Relaxed structures: amorphous SiO2/HfO2 with an oxide layer of 75% Tb and 25% Sr

Each slab has the added oxide between SiO2 below and HfO2 above. Learned potentials melted, quenched and relaxed it. DFT then relaxed only its middle, for up to 12 steps.

A slab (Hf24O107Si24Sr2Tb6), relaxed in r2SCAN:
163
Lattice="10.5 0 0 0 10.5 0 0 0 29" pbc="T T F"
O 1.267 0.123 5.223
O 0.49 7.967 5.327
O 6.557 0.323 5.417
O 2.345 2.781 5.395
O 3.813 0.568 5.535
O 9.202 10.196 5.463
O 9.549 5.747 5.715
O 5.148 8.707 5.824
Si 0.176 9.542 5.795
Si 2.338 1.19 5.852
O 1.743 5.409 5.88
O 7.135 4.186 6.041
O 4.388 4.452 6.108
Si 0.481 6.482 6.113
O 7.004 6.656 6.136
Si 5.132 10.328 6.08
Si 2.765 4.144 6.25
Si 7.849 10.387 6.348
Si 8.097 5.47 6.416
Si 6.256 7.944 6.755
Si 5.749 4.013 6.931
O 7.51 8.94 7.019
O 1.971 1.234 7.436
O 0.181 9.492 7.409
O 5.652 2.505 7.485
O 7.8 0.941 7.609
O 5.297 0.058 7.706
O 0.517 6.892 7.687
O 2.685 3.723 7.82
O 8.501 5.274 7.992
O 5.387 7.601 8.085
Si 6.307 1.23 8.257
O 5.978 4.854 8.322
Si 0.326 8.301 8.477
Si 2.272 2.344 8.565
O 0.473 3.011 8.745
Si 9.552 3.969 8.93
Si 5.835 6.311 9.034
O 9.352 8.315 9.3
O 8.45 3.001 9.501
O 1.435 8.513 9.658
O 6.293 1.206 9.839
O 3.003 1.908 9.84
O 7.197 6.707 9.829
O 10.035 5.084 10.021
O 4.643 6.205 10.118
Si 8.354 7.669 10.396
Sr 8.696 1.042 10.599
Tb 4.466 1.1 11.049
O 7.535 8.892 11.155
O 4.811 9.389 11.414
Si 9.973 5.504 11.538
Tb 2.598 8.615 11.521
O 3.413 4.381 11.605
Si 4.359 5.728 11.622
O 9.241 6.961 11.582
O 2.452 0.341 12.048
O 1.022 5.551 12.058
Si 6.285 9.294 12.131
O 1.327 2.869 12.165
O 5.795 5.191 12.261
O 6.71 0.404 12.389
Si 2.016 4.32 12.427
O 3.608 6.896 12.395
O 9.209 4.476 12.554
O 10.43 0.542 12.795
Si 1.357 1.332 12.766
O 4.556 1.631 13.188
O 6.85 2.809 13.205
Si 6.112 1.399 13.545
Si 6.266 4.299 13.495
O 6.201 8.62 13.581
O 2.384 4.558 14.004
Si 9.101 4.549 14.181
O 1.774 1.552 14.335
O 7.465 4.917 14.419
O 2.02 9.21 14.356
O 5.069 4.21 14.589
Tb 3.569 0.298 14.775
O 9.88 5.811 14.759
Hf 10.497 10.024 14.753
O 6.112 0.748 15.005
O 9.494 3.205 14.958
O 8.468 9.932 15.006
Si 3.568 4.708 15.1
Hf 6.732 9.088 15.491
O 3.914 6.134 15.74
O 0.111 8.373 15.906
O 7.528 7.384 16.096
Tb 2.375 7.811 16.084
O 4.55 9.097 16.096
O 0.098 0.739 16.187
Tb 0.863 2.734 16.15
O 3.146 3.62 16.192
Sr 8.136 1.572 16.426
Tb 6.344 5.351 16.51
Hf 9.591 6.785 16.472
O 3.461 1.034 16.818
O 1.022 6.138 17.033
O 8.391 5.241 17.362
O 5.986 3.186 17.462
O 6.674 9.888 17.566
O 9.729 2.455 17.931
Hf 3.79 2.739 17.917
O 2.324 9.281 17.854
Hf 4.339 9.918 17.967
O 1.835 3.113 18.326
O 6.185 6.056 18.539
O 9.742 7.143 18.601
O 9.534 9.917 18.847
O 3.002 5.862 18.916
O 4.757 1.185 18.987
Hf 1.036 6.16 19.046
Hf 8.199 5.92 19.228
O 4.619 8.321 19.222
Hf 0.932 9.62 19.32
Hf 7.676 9.658 19.276
Hf 0.313 2.686 19.442
Hf 6.177 2.715 19.491
O 4.525 3.822 19.556
O 10.338 4.654 19.643
Hf 4.662 6.425 19.712
O 1.512 0.901 19.932
O 7.344 0.998 19.983
O 7.459 4.221 20.042
O 7.523 7.791 20.009
O 1.613 7.88 20.041
O 0.679 2.635 21.626
O 5.925 2.641 21.631
O 0.671 6.139 21.63
O 5.923 6.135 21.616
O 0.672 9.63 21.631
O 5.926 9.631 21.624
O 3.203 2.634 21.825
O 8.452 2.638 21.819
O 3.197 6.135 21.818
O 8.45 6.138 21.828
O 3.2 9.633 21.819
O 8.451 9.639 21.832
Hf 2.088 0.884 22.11
Hf 7.339 0.888 22.115
Hf 2.087 4.384 22.109
Hf 7.336 4.388 22.11
Hf 2.082 7.885 22.113
Hf 7.338 7.887 22.11
Hf 4.671 2.635 23.214
Hf 9.923 2.637 23.208
Hf 4.673 6.134 23.201
Hf 9.921 6.136 23.217
Hf 4.671 9.632 23.207
Hf 9.923 9.636 23.218
O 0.716 0.886 23.581
O 3.525 0.883 23.638
O 5.965 0.884 23.582
O 8.776 0.893 23.643
O 0.716 4.388 23.581
O 3.525 4.386 23.635
O 5.965 4.391 23.582
O 8.774 4.385 23.638
O 0.715 7.887 23.591
O 3.524 7.884 23.634
O 5.964 7.881 23.577
O 8.773 7.888 23.643

A slab (Hf24O107Si24Sr2Tb6), relaxed in r2SCAN:
163
Lattice="10.5 0 0 0 10.5 0 0 0 30" pbc="T T F"
O 7.506 3.908 5.454
O 5.923 6.235 5.643
O 10.264 2.8 5.731
Si 8.931 3.667 6.24
Si 6.281 4.722 6.215
O 4.933 3.802 6.287
O 3.517 6.931 6.272
O 5.306 8.948 6.285
O 1.143 0.468 6.361
O 2.437 2.69 6.367
O 9.44 5.187 6.55
Si 5.055 7.336 6.509
O 4.754 1.205 6.579
Si 0.943 2.064 6.646
O 1.452 8.335 6.767
Si 3.985 2.627 6.916
O 1.377 5.684 7.092
Si 4.836 10.209 7.244
Si 2.263 7.018 7.276
Si 1.723 9.815 7.346
O 8.547 2.899 7.623
O 6.855 5.044 7.704
O 3.308 9.922 7.671
Si 10.419 5.594 7.771
O 5.298 7.05 8.096
O 0.447 2.175 8.216
O 3.798 2.827 8.52
O 10.167 6.987 8.547
O 5.816 10.239 8.55
Si 6.586 6.3 8.688
Si 9.658 3 8.801
O 7.691 7.498 8.754
O 1.031 9.946 8.768
O 2.628 7.058 8.856
O 10.247 4.505 8.953
Si 9.054 7.433 9.682
O 6.139 5.555 9.993
O 9.091 2.356 10.138
Si 3.774 2.542 10.104
O 4.14 8.93 10.084
Si 5.194 10.165 10.077
Si 3.171 7.663 10.261
O 9.741 8.777 10.332
Si 0.76 9.428 10.286
O 4.492 1.115 10.406
O 2.209 2.41 10.539
O 4.452 3.788 10.928
O 8.577 6.428 10.885
O 1.787 8.3 10.884
Si 5.053 5.293 11.144
O 3.864 6.412 11.077
O 6.265 9.852 11.224
O 0.891 0.193 11.352
Si 1.437 1.711 11.769
Si 9.009 2.562 11.751
O 8.413 4.05 11.986
Si 7.843 5.55 12.081
O 0.087 2.479 12.255
O 6.188 5.416 12.335
O 8.129 1.493 12.51
Si 5.996 9.445 12.816
O 2.493 1.728 13.006
O 4.695 8.541 13.028
O 7.458 8.738 13.196
O 8.375 6.165 13.462
O 5.685 0.263 13.723
Sr 9.678 10.331 13.728
Tb 6.518 2.286 14.022
O 4.531 3.365 14.02
Si 3.021 2.819 14.171
Si 8.062 7.593 14.227
O 2.042 4.081 14.378
Tb 3.453 9.668 14.521
O 9.534 8.081 14.65
O 1.324 10.289 14.918
O 8.431 2.908 14.972
Sr 10.284 4.435 15.319
O 7.02 7.321 15.394
O 3.063 1.851 15.508
O 3.005 7.812 15.667
Tb 3.354 5.459 15.753
O 8.817 10.339 16.105
O 6.354 1.742 16.191
O 0.073 2.091 16.539
Hf 8.577 1.684 16.561
Hf 1.572 0.78 16.668
O 3.803 10.26 16.667
Tb 10.062 8.411 16.789
Hf 4.553 1.915 17.09
O 10.1 6.231 17.086
O 4.419 3.915 17.235
O 1.966 4.905 17.273
Tb 6.591 6.912 17.408
O 4.278 6.563 17.469
Hf 3.322 8.478 17.592
O 1.396 9.463 17.601
O 7.62 5.185 18.162
O 2.58 1.718 18.264
O 8.431 8.254 18.38
O 5.481 8.609 18.4
O 8.509 1.383 18.56
O 5.471 1.168 18.699
Hf 0.449 5.356 18.673
O 1.959 7.001 18.694
Hf 3.555 5.109 18.866
Tb 7.094 10.149 18.909
O 9.729 3.883 19.287
O 5.619 5.91 19.51
Si 7.071 5.091 19.65
O 1.86 4.259 19.751
O 3.447 8.881 19.875
O 4.175 3.536 19.951
Hf 2.188 2.315 20.159
Hf 8.993 2.365 20.231
O 7.054 3.588 20.253
Hf 5.135 7.807 20.324
Hf 5.475 2.165 20.42
Hf 8.924 7.85 20.367
Hf 1.725 7.965 20.42
O 0.035 9.012 20.384
O 0.105 6.438 20.539
O 7.035 8.716 20.595
O 0.315 1.551 20.663
O 7.728 6.103 20.75
O 7.247 1.04 20.82
O 3.572 6.448 20.79
O 3.72 1.153 20.892
O 1.968 7.538 22.447
O 5.466 7.542 22.447
O 1.969 2.291 22.463
O 5.47 2.295 22.463
O 8.97 2.29 22.464
O 8.972 7.539 22.45
O 1.969 5.009 22.648
O 8.973 5.009 22.646
O 5.471 5.014 22.65
O 1.968 10.264 22.654
O 5.47 10.267 22.658
O 8.968 10.263 22.654
Hf 0.219 0.878 22.946
Hf 3.719 0.878 22.945
Hf 7.22 0.879 22.948
Hf 0.221 6.126 22.929
Hf 3.719 6.125 22.929
Hf 7.223 6.125 22.927
Hf 1.97 3.541 24.046
Hf 5.471 3.543 24.045
Hf 8.972 3.543 24.045
Hf 1.968 8.784 24.036
Hf 5.468 8.785 24.036
Hf 8.969 8.787 24.038
O 0.223 2.244 24.422
O 3.72 2.243 24.421
O 7.22 2.246 24.422
O 0.222 7.489 24.406
O 3.718 7.488 24.404
O 7.217 7.491 24.4
O 0.22 4.688 24.464
O 3.719 4.686 24.462
O 7.223 4.688 24.46
O 0.217 9.931 24.468
O 3.717 9.929 24.466
O 7.22 9.931 24.469

A slab (Hf24O107Si24Sr2Tb6), relaxed in r2SCAN:
163
Lattice="10.5 0 0 0 10.5 0 0 0 29" pbc="T T F"
O 0.204 5.249 5.248
O 2.096 7.242 5.381
O 9.776 2.42 5.502
O 7.091 1.838 5.648
O 10 7.893 5.603
O 7.37 8.236 5.586
O 4.869 7.239 5.717
O 8.949 10.359 5.712
Si 0.604 6.722 5.868
Si 8.625 1.405 6.134
Si 10.411 3.842 6.085
Si 3.409 7.758 6.226
Si 8.78 8.806 6.185
O 4.255 3.054 6.253
O 3.461 9.398 6.25
Si 6.324 7.329 6.439
Si 5.748 2.313 6.536
O 7.015 5.874 6.628
O 1.421 3.504 6.667
O 9.135 4.276 6.997
O 5.224 0.851 7.057
O 2.651 1.291 7.244
Si 2.862 2.906 7.174
Si 3.783 0.12 7.281
O 6.499 3.457 7.408
Si 7.624 4.631 7.452
O 0.657 6.54 7.486
O 3.221 7.095 7.704
O 8.755 1.414 7.777
O 8.639 8.682 7.833
O 6.136 8.044 7.902
Si 1.826 6.92 8.527
O 3.176 3.6 8.633
O 3.758 9.966 8.742
Si 7.291 8.768 8.792
O 7.843 4.937 9.015
O 7.026 10.352 9.04
Si 8.114 1.053 9.177
O 1.672 8.41 9.246
O 1.798 5.856 9.721
O 7.384 2.345 9.834
Si 2.926 9.211 9.895
O 9.414 0.598 10.029
Si 7.283 3.926 10.216
O 7.628 8.182 10.263
Sr 3.476 2.664 10.622
O 3.86 8.219 10.749
O 5.757 4.141 10.763
O 2.511 10.473 10.865
Si 1.996 5.657 11.325
O 8.219 4.142 11.539
O 3.524 5.088 11.549
Si 9.479 0.521 11.634
O 5.684 6.569 11.707
Si 7.454 8.789 11.776
O 1.092 4.432 11.874
Si 5.106 5.088 11.997
O 1.518 6.987 12.102
Si 4.787 7.898 12.062
O 5.904 9.089 12.108
O 8.135 10.244 12.056
O 9.607 2.006 12.217
O 0.284 10.236 12.151
Si 1.815 0.243 12.313
Sr 9.674 5.995 12.475
O 2.18 1.796 12.667
Si 8.519 3.074 12.801
O 8.207 7.823 12.815
O 7.244 2.252 13.269
O 5.262 4.477 13.44
O 4.019 7.662 13.412
O 2.424 9.973 13.592
O 9.302 3.961 13.861
Tb 0.997 3.714 13.996
Tb 2.024 7.734 14.139
O 4.902 1.523 14.501
O 0.695 5.88 14.56
Hf 2.997 1.234 14.671
Hf 6.822 1.176 14.88
Tb 8.457 8.537 14.85
O 8.66 0.299 14.993
O 0.794 1.652 15.022
O 6.423 9.518 15.246
O 2.857 3.162 15.392
O 0.081 8.952 15.445
Tb 5.128 4.036 15.626
O 8.577 6.632 15.869
Hf 10.306 0.408 16.09
O 5.295 6.217 16.077
O 2.667 6.723 16.121
O 6.935 2.626 16.16
O 2.936 0.515 16.453
Tb 0.464 6.37 16.692
O 4.277 8.669 16.733
Si 5.799 9.328 16.711
Si 4.094 6.978 16.807
O 5.824 0.268 17.436
O 9.072 1.38 17.514
Hf 2.401 2.661 17.527
O 4.007 3.745 17.645
O 1.13 4.273 17.552
Hf 7.711 6.298 17.571
O 6.652 8.216 17.608
O 6.583 4.601 17.675
O 0.994 0.876 17.821
O 9.069 4.656 17.938
O 1.365 8.34 17.853
Hf 7.893 2.975 18.028
Hf 2.571 9.939 18.181
O 4.266 6.717 18.445
O 9.356 7.121 18.359
O 3.475 1.384 18.826
Tb 5.096 4.665 19.243
Hf 5.293 0.806 19.354
Hf 10.219 1.012 19.409
Hf 0.117 4.37 19.36
Hf 0.107 8.196 19.427
O 4.116 9.472 19.374
O 9.374 9.766 19.381
O 6.382 2.584 19.511
Hf 5.572 8.083 19.465
O 1.34 2.801 19.75
O 9.19 2.793 19.679
O 6.63 6.351 19.798
O 0.99 6.195 19.852
O 6.577 9.77 19.939
O 1.402 9.901 19.915
O 0.133 1.009 21.516
O 5.381 1.008 21.517
O 0.132 4.507 21.513
O 5.381 4.508 21.518
O 0.131 8.013 21.515
O 5.382 8.007 21.515
O 2.661 1.012 21.71
O 7.911 1.005 21.715
O 2.66 4.511 21.712
O 7.909 4.504 21.712
O 2.659 8.013 21.707
O 7.91 8.009 21.713
Hf 1.546 2.761 21.998
Hf 6.795 2.755 22.002
Hf 1.546 6.262 21.995
Hf 6.796 6.256 22
Hf 1.543 9.762 21.996
Hf 6.795 9.757 22.001
Hf 4.129 1.009 23.102
Hf 9.383 1.006 23.104
Hf 4.132 4.51 23.103
Hf 9.383 4.506 23.099
Hf 4.13 8.01 23.099
Hf 9.382 8.009 23.101
O 0.177 2.76 23.471
O 2.984 2.761 23.527
O 5.426 2.757 23.475
O 8.236 2.758 23.529
O 0.178 6.261 23.469
O 2.986 6.262 23.522
O 5.428 6.261 23.475
O 8.238 6.256 23.524
O 0.174 9.762 23.471
O 2.979 9.761 23.526
O 5.42 9.757 23.469
O 8.231 9.758 23.534

A slab (Hf24O107Si24Sr2Tb6), relaxed in r2SCAN:
163
Lattice="10.5 0 0 0 10.5 0 0 0 29" pbc="T T F"
O 7.592 0.254 5.199
O 5.003 0.852 5.19
O 8.409 8.034 5.205
O 10.147 10.115 5.426
O 2.281 0.068 5.476
O 4.732 4.597 5.639
O 7.334 5.437 5.577
O 6.743 2.852 5.745
Si 8.635 9.6 5.727
Si 6.46 1.243 5.86
O 3.147 2.494 5.943
O 2.041 4.934 5.913
Si 3.574 0.929 5.988
O 9.927 5.965 6.01
Si 8.407 6.592 6.035
Si 6.264 4.363 6.195
Si 3.355 4.049 6.328
Si 0.918 10.482 6.374
Si 0.693 5.272 6.781
O 0.814 1.424 7.096
O 8.428 9.501 7.336
O 0.218 3.897 7.446
O 3.861 0.274 7.464
O 6.341 0.931 7.452
O 7.872 6.981 7.527
O 5.873 8.886 7.643
O 0.94 9.397 7.578
O 6.105 4.55 7.827
O 3.555 4.084 7.954
O 1.153 6.205 8.008
Si 7.405 8.448 8.032
Si 5.293 10.36 8.105
Si 0.314 2.493 8.187
O 9.287 2.164 8.58
Si 4.897 4.13 8.867
Si 0.408 9.344 9.152
O 5.255 2.674 9.439
O 10.342 7.868 9.404
O 1.271 2.477 9.499
Si 0.717 6.477 9.564
O 7.496 8.543 9.625
O 5.23 0.034 9.707
O 9.799 10.42 9.66
Si 9.014 1.334 9.947
O 4.794 5.223 10.059
O 10.13 5.333 10.088
O 1.673 9.553 10.221
O 7.45 1.275 10.262
Si 5.836 1.461 10.389
O 7.438 4.994 10.465
O 1.955 6.649 10.527
Sr 3.767 8.046 10.693
Si 0.926 2.419 11.104
Si 6.019 5.446 11.137
Si 8.886 5.406 11.118
O 9.811 2.119 11.152
O 6.08 7.111 11.214
Si 7.491 8.033 11.157
O 8.698 6.992 11.516
O 1.626 1.117 11.804
O 5.243 1.71 11.803
Si 1.485 10.009 11.819
O 1.634 3.585 11.943
O 7.717 9.167 12.227
O 5.677 4.64 12.473
O 9.03 4.653 12.525
O 0.208 9.377 12.523
O 2.894 9.55 12.533
Tb 3.771 3.057 12.696
Hf 9.181 8.694 13.677
Sr 0.59 4.889 13.841
O 6.431 6.875 13.94
O 3.954 1.177 13.987
Si 3.506 10.097 14.024
Tb 7.46 5.026 14.061
O 4.746 9.031 14.145
O 9.581 6.929 14.438
O 3.062 4.114 14.51
Si 5.981 8.164 14.763
O 7.359 9.089 14.799
O 6.765 3.08 14.973
O 2.383 10.04 15.141
O 9.828 9.539 15.39
O 9.157 3.966 15.638
O 8.641 1.351 15.742
Tb 4.845 2.01 15.863
Si 8.035 2.827 15.972
O 1.004 5.285 16.267
O 5.726 7.707 16.284
Hf 7.902 10.169 16.403
O 5.904 0.174 16.466
Hf 2.884 4.401 16.468
Tb 10.312 7.454 16.645
Tb 1.025 0.275 16.667
O 4.881 4.101 16.688
O 2.576 2.421 16.787
O 7.501 3.028 17.512
O 1.29 8.769 17.468
Hf 10.385 4.147 17.627
O 8.799 8.826 17.626
O 3.489 6.056 17.721
O 9.265 5.78 17.841
O 10.043 2.185 17.904
O 3.966 9.102 17.944
Hf 5.072 7.325 18.099
O 4.859 1.957 18.216
O 7.416 0.487 18.533
Hf 5.37 10.474 18.49
Hf 5.642 3.85 18.562
O 1.681 4.203 18.616
O 6.388 5.826 18.608
O 1.65 0.356 18.848
O 6.347 8.72 19.08
Hf 2.389 9.046 19.248
Tb 2.789 2.131 19.261
Hf 8.53 2.125 19.309
Hf 8.177 5.536 19.535
Hf 8.264 9.193 19.524
Hf 2.602 5.806 19.574
O 1.391 7.294 19.613
O 9.572 3.981 19.773
O 7.112 3.636 19.861
O 4.109 4.043 19.887
O 4.039 7.303 19.945
O 4.08 0.268 20.003
O 9.364 0.357 20.038
O 8.975 7.356 20.013
O 2.881 2.117 21.614
O 8.13 2.121 21.625
O 2.879 5.622 21.619
O 8.126 5.623 21.631
O 2.877 9.113 21.614
O 8.124 9.116 21.627
O 0.157 2.119 21.82
O 5.41 2.117 21.815
O 0.155 5.619 21.819
O 5.409 5.617 21.812
O 0.153 9.114 21.823
O 5.406 9.114 21.82
Hf 4.297 0.365 22.098
Hf 9.545 0.366 22.109
Hf 4.295 3.866 22.097
Hf 9.543 3.867 22.112
Hf 4.292 7.365 22.1
Hf 9.539 7.367 22.114
Hf 1.635 2.115 23.203
Hf 6.88 2.115 23.209
Hf 1.629 5.615 23.205
Hf 6.874 5.616 23.212
Hf 1.633 9.113 23.204
Hf 6.878 9.114 23.212
O 0.488 0.366 23.632
O 2.928 0.363 23.568
O 5.733 0.367 23.631
O 8.175 0.368 23.58
O 0.487 3.869 23.634
O 2.928 3.862 23.571
O 5.731 3.869 23.629
O 8.174 3.863 23.586
O 0.486 7.363 23.636
O 2.928 7.368 23.578
O 5.731 7.363 23.631
O 8.175 7.37 23.592

A slab (Hf24O107Si24Sr2Tb6), relaxed in r2SCAN:
163
Lattice="10.5 0 0 0 10.5 0 0 0 29" pbc="T T F"
O 1.678 7.81 5.046
O 2.26 10.498 5.279
O 1.025 2.388 5.488
O 1.518 5.007 5.544
O 9.948 6.637 5.511
O 4.038 8.484 5.698
O 7.526 5.428 5.817
Si 1.042 6.544 5.827
Si 2.509 8.99 5.804
O 3.497 2.172 6.144
Si 2.102 1.363 6.154
O 5.747 3.474 6.218
O 9.637 4.157 6.237
O 5.216 6.1 6.178
O 5.687 0.768 6.304
Si 0.705 3.779 6.263
Si 9.001 5.64 6.365
Si 6.244 4.941 6.664
Si 4.938 7.596 6.706
Si 4.978 2.168 6.758
O 6.199 8.6 6.979
O 1.365 6.654 7.426
O 2.074 9.091 7.357
Si 6.011 10.142 7.445
O 1.629 1.094 7.702
O 0.963 3.523 7.866
O 8.922 6.267 7.857
O 7.383 0.137 8.113
O 4.189 7.248 8.075
O 9.574 1.588 8.162
O 6.573 4.87 8.271
O 4.911 2.234 8.401
Si 1.471 7.997 8.352
Si 0.591 2.062 8.506
O 4.709 10.22 8.471
O 10.448 8.305 8.779
Si 8.236 1.189 8.981
Si 4.112 8.666 9.075
Si 9.307 7.164 9.185
O 7.235 2.341 9.455
O 2.565 8.334 9.585
O 7.86 7.837 9.673
Si 5.649 2.349 9.79
Si 6.533 4.914 9.898
O 1.013 1.826 10.038
O 5.226 8.57 10.231
O 8.778 0.487 10.341
O 5.391 3.838 10.403
O 10.025 6.413 10.386
O 7.955 4.603 10.562
O 6.002 6.247 10.64
Si 6.566 7.772 10.654
O 5.157 1.225 10.793
Si 1.443 1.532 11.557
Si 9.257 0.002 11.795
O 2.807 0.652 11.843
O 9.781 9.03 11.91
O 9.939 3.702 11.968
Si 8.478 4.386 12.095
O 6.897 8.336 12.134
Si 4.381 1.053 12.211
O 1.879 2.937 12.22
O 0.09 0.92 12.296
Tb 10.476 7.058 12.346
O 1.469 5.443 12.533
Sr 3.957 4.618 12.622
O 7.902 0.208 12.796
Si 0.789 4.019 12.849
O 8.743 5.821 12.882
O 5.183 10.307 12.929
O 7.419 3.609 13.024
Si 6.673 9.601 13.116
O 4.626 2.309 13.153
O 5.521 5.936 14.098
O 3.775 7.927 14.059
O 0.598 3.666 14.384
Tb 6.592 2.031 14.586
Tb 7.48 5.48 14.707
O 6.626 9.316 14.683
Sr 0.227 0.748 14.919
O 3.249 5.348 14.949
Si 4.243 6.62 14.869
O 9.846 9.034 15.36
Tb 4.234 9.503 15.487
O 7.494 3.6 15.786
O 2.094 9.597 15.798
O 8.217 1.043 15.856
O 4.984 1.299 16.012
O 0.773 6.592 16.086
Tb 1.586 4.616 16.183
O 7.808 6.951 16.243
O 4.662 7.324 16.341
Tb 8.028 9.303 16.426
O 0.136 2.363 16.65
Hf 0.745 8.407 16.657
Hf 8.654 2.573 17.128
O 2.401 3.096 17.692
O 9.428 4.64 17.746
O 6.075 10.061 17.732
O 10.293 10.393 17.734
O 6.329 5.148 17.944
Hf 4.98 1.318 18.004
O 3.1 5.555 17.966
Hf 8.187 6.28 18.039
O 3.002 0.47 18.119
Hf 4.784 6.522 18.245
O 9.357 7.949 18.189
Hf 1.102 1.611 18.298
O 6.835 2.375 18.338
O 1.415 8.45 18.705
O 6.756 7.469 18.908
O 9.536 2.251 18.981
O 4.538 2.874 19.334
O 4.338 8.19 19.263
Hf 2.846 4.146 19.421
Hf 10.02 9.415 19.427
Hf 6.265 3.935 19.538
Hf 2.869 9.534 19.528
Hf 6.282 9.257 19.57
Hf 10.077 4.059 19.656
O 1.282 2.835 19.883
O 8.138 10.091 19.912
O 4.762 0.139 20.012
O 8.162 5.064 19.999
O 1.129 5.332 20.025
O 4.705 5.327 20.039
O 1.118 0.136 20.055
O 2.906 4.102 21.688
O 6.409 4.102 21.689
O 9.909 4.104 21.691
O 2.908 9.352 21.677
O 6.405 9.354 21.677
O 9.909 9.357 21.675
O 2.907 1.378 21.872
O 6.408 1.379 21.875
O 9.908 1.383 21.873
O 2.908 6.626 21.883
O 6.409 6.626 21.881
O 9.909 6.629 21.871
Hf 1.157 0.264 22.159
Hf 4.656 0.262 22.157
Hf 8.158 0.265 22.158
Hf 1.157 5.511 22.172
Hf 4.658 5.512 22.173
Hf 8.159 5.511 22.173
Hf 2.908 2.844 23.267
Hf 6.408 2.844 23.269
Hf 9.908 2.845 23.271
Hf 2.908 8.1 23.264
Hf 6.409 8.101 23.264
Hf 9.909 8.099 23.258
O 1.159 4.138 23.644
O 4.657 4.137 23.642
O 8.157 4.137 23.645
O 1.157 9.39 23.63
O 4.656 9.391 23.631
O 8.154 9.39 23.627
O 1.158 1.695 23.69
O 4.656 1.696 23.688
O 8.158 1.695 23.692
O 1.153 6.95 23.693
O 4.658 6.951 23.696
O 8.162 6.951 23.693

A slab (Hf24O107Si24Sr2Tb6), relaxed in r2SCAN:
163
Lattice="10.5 0 0 0 10.5 0 0 0 29" pbc="T T F"
O 0.426 2.668 5.007
O 3.056 2.138 5.129
O 5.72 2.302 5.072
O 8.345 2.953 5.159
O 6.562 4.777 5.638
Si 6.883 3.196 5.767
Si 4.426 1.811 5.92
Si 9.728 3.36 5.867
Si 1.737 2.535 5.963
O 10.031 4.957 5.993
O 4.343 6.039 5.962
O 3.531 8.483 6.04
O 1.696 6.511 6.141
O 4.562 0.267 6.296
Si 3.181 6.99 6.542
O 1.871 3.975 6.731
Si 5.746 5.693 6.686
Si 0.891 5.282 6.833
O 1.403 1.349 7.039
O 6.633 6.939 7.175
Si 4.098 9.515 7.163
O 4.299 2.592 7.343
O 6.863 2.815 7.362
O 9.836 2.84 7.422
O 9.449 0.381 7.897
Si 0.095 1.511 7.994
O 5.412 4.876 8.048
O 5.341 8.984 8.052
Si 5.512 3.273 8.162
O 3.284 7.019 8.177
O 7.892 8.933 8.224
O 2.936 9.624 8.315
O 0.522 5.616 8.371
Si 6.588 8.017 8.379
Si 9.004 9.795 8.971
Si 3.155 8.26 9.249
O 10.163 8.753 9.339
O 0.482 1.709 9.543
O 8.736 5.416 9.647
O 5.185 2.791 9.652
O 6.669 7.057 9.714
Si 10.342 5.468 9.817
O 8.701 0.127 10.317
O 1.958 8.242 10.305
O 4.385 8.19 10.295
O 0.505 4.169 10.478
Si 7.507 5.953 10.566
Si 0.371 8.265 10.687
Si 0.604 2.626 10.876
O 0.131 6.674 10.856
O 6.808 4.567 11.094
O 6.595 9.546 11.05
O 6.831 1.698 11.229
Tb 4 1.806 11.199
Si 7.58 0.27 11.458
Si 5.161 8.979 11.495
O 1.924 2.188 11.631
O 9.835 2.392 11.939
Si 6.556 3.174 11.898
O 8.024 6.762 11.886
O 4.225 10.238 11.853
O 0.259 9.138 12.017
O 5.106 3.086 12.598
O 5.251 7.899 12.698
Sr 2.581 8.323 12.758
O 8.148 0.131 12.959
O 9.378 4.875 13.054
O 7.589 3.093 13.197
Si 9.211 3.284 13.212
Si 8.379 6.16 13.353
Tb 10.489 0.422 13.455
O 2.104 10.464 13.904
O 6.924 5.797 14.099
O 1.304 7.059 14.286
O 9.923 2.527 14.443
O 3.683 5.967 14.533
O 9.031 7.087 14.493
Hf 5.239 7.301 14.639
O 4.13 9.01 14.86
Sr 5.731 3.539 15.02
Si 2.161 5.973 15.13
Tb 7.44 10.187 15.073
O 1.488 4.485 15.219
Si 3.017 10.159 15.215
O 9.594 10.13 15.377
O 6.785 8.175 15.52
Tb 0.204 8.172 15.88
O 6.468 1.397 15.955
O 8.748 4.522 15.956
O 3.499 0.96 16.092
Hf 7.787 6.269 16.116
Hf 0.028 3.632 16.238
O 1.946 9.523 16.256
O 5.722 6.024 16.441
O 2.066 6.594 16.635
O 0.623 1.875 17.067
O 9.189 7.209 17.17
Hf 2.139 0.532 17.728
Tb 9.244 0.767 17.922
Tb 5.47 0.883 17.873
O 0.358 4.777 17.903
O 7.368 10.085 17.993
O 3.908 4.573 18.11
O 3.881 9.86 18.15
O 0.448 9.881 18.184
O 7.459 5.374 18.313
Hf 2.155 5.696 18.498
Hf 5.395 6.018 18.48
O 8.516 2.618 18.601
O 3.136 1.868 18.865
Hf 9.478 6.048 18.859
O 3.623 7.035 19.014
O 0.805 7.041 19.229
O 5.981 7.773 19.244
O 5.771 2.548 19.279
Hf 7.43 3.716 19.736
Hf 3.933 3.393 19.81
O 8.942 7.732 19.836
Hf 4.053 8.842 19.787
Hf 7.406 9.089 19.762
Hf 0.277 8.867 19.884
O 2.356 4.692 20.241
O 5.597 4.905 20.222
O 2.172 9.702 20.233
O 9.172 10.247 20.181
O 9.045 4.842 20.349
O 5.653 10.118 20.274
O 0.409 3.606 21.94
O 3.912 3.606 21.937
O 7.419 3.603 21.94
O 0.409 8.857 21.929
O 3.91 8.858 21.93
O 7.414 8.853 21.932
O 0.409 0.884 22.124
O 3.913 0.884 22.126
O 7.412 0.881 22.121
O 0.407 6.131 22.132
O 3.909 6.13 22.133
O 7.412 6.13 22.132
Hf 2.157 5.016 22.422
Hf 5.66 5.018 22.424
Hf 9.159 5.013 22.427
Hf 2.159 10.27 22.41
Hf 5.661 10.267 22.413
Hf 9.16 10.263 22.41
Hf 0.409 2.349 23.519
Hf 7.413 2.346 23.519
Hf 3.912 2.353 23.519
Hf 0.408 7.605 23.516
Hf 3.907 7.606 23.516
Hf 7.41 7.603 23.518
O 2.16 1.202 23.938
O 5.664 1.202 23.942
O 9.158 1.197 23.94
O 2.162 3.643 23.894
O 5.659 3.644 23.893
O 9.161 3.64 23.902
O 2.157 6.456 23.946
O 5.659 6.458 23.946
O 9.157 6.454 23.949
O 2.156 8.897 23.882
O 5.656 8.898 23.888
O 9.16 8.896 23.888
